Relaxed crystal structures

KErBr4 (P2/c), relaxed in r2SCAN:
{"group": "P2/c", "cell": {"a": 7.306, "b": 8.364, "c": 7.286, "beta": 93.05}, "sites": [["K", "2e", 0, 0.1624, 0.25], ["Er", "2f", 0.5, 0.6468, 0.25], ["Br", "4g", 0.2614, 0.1344, 0.6172], ["Br", "4g", 0.2917, 0.402, 0.0578]]}

K3Br2Cl (P-3m1), relaxed in r2SCAN:
{"group": "P-3m1", "cell": {"a": 4.593, "c": 11.26}, "sites": [["Cl", "1a", 0, 0, 0], ["K", "2d", "1/3", "2/3", 0.156], ["Br", "2d", "2/3", "1/3", 0.3278], ["K", "1b", 0, 0, 0.5]]}

K2SnBr6 (Fm-3m), relaxed in r2SCAN:
{"group": "Fm-3m", "cell": {"a": 10.638}, "sites": [["K", "8c", 0.25, 0.25, 0.25], ["Sn", "4a", 0, 0, 0], ["Br", "24e", 0.2459, 0, 0]]}

KCaBr3 (Cmcm), relaxed in r2SCAN:
{"group": "Cmcm", "cell": {"a": 4.254, "b": 14.149, "c": 10.727}, "sites": [["Ca", "4a", 0, 0, 0], ["K", "4c", 0, 0.2533, 0.25], ["Br", "4c", 0, 0.9281, 0.25], ["Br", "8f", 0, 0.6341, 0.0571]]}

K2MgBr4 (I4/mmm), relaxed in r2SCAN:
{"group": "I4/mmm", "cell": {"a": 5.268, "c": 16.396}, "sites": [["Mg", "2a", 0, 0, 0], ["K", "4e", 0, 0, 0.36], ["Br", "4c", 0, 0.5, 0], ["Br", "4e", 0, 0, 0.1623]]}

KLuBr4 (P2/c), relaxed in r2SCAN:
{"group": "P2/c", "cell": {"a": 7.281, "b": 8.377, "c": 7.231, "beta": 92.67}, "sites": [["K", "2e", 0, 0.1599, 0.25], ["Lu", "2f", 0.5, 0.6445, 0.25], ["Br", "4g", 0.2629, 0.1378, 0.6181], ["Br", "4g", 0.2925, 0.4021, 0.0597]]}

K2BeBr4 (P21/m), relaxed in r2SCAN:
{"group": "P2_1/m", "cell": {"a": 6.781, "b": 7.198, "c": 8.984, "beta": 94.44}, "sites": [["K", "2e", 0.3132, 0.75, 0.5301], ["K", "2e", 0.2377, 0.25, 0.8979], ["Be", "2e", 0.1982, 0.25, 0.2834], ["Br", "2e", 0.1752, 0.25, 0.5279], ["Br", "2e", 0.9093, 0.25, 0.1588], ["Br", "4f", 0.3654, 0.0046, 0.2231]]}

KSr2Br5 (I4/mcm), relaxed in r2SCAN:
{"group": "I4/mcm", "cell": {"a": 8.549, "c": 14.192}, "sites": [["K", "4a", 0, 0, 0.25], ["Sr", "8h", 0.1577, 0.6577, 0], ["Br", "4c", 0, 0, 0], ["Br", "16l", 0.1483, 0.6483, 0.3647]]}

K3Br2Cl (I4/mmm), relaxed in r2SCAN:
{"group": "I4/mmm", "cell": {"a": 4.603, "c": 19.485}, "sites": [["Cl", "2a", 0, 0, 0], ["K", "4e", 0, 0, 0.1629], ["Br", "4e", 0, 0, 0.3331], ["K", "2b", 0, 0, 0.5]]}
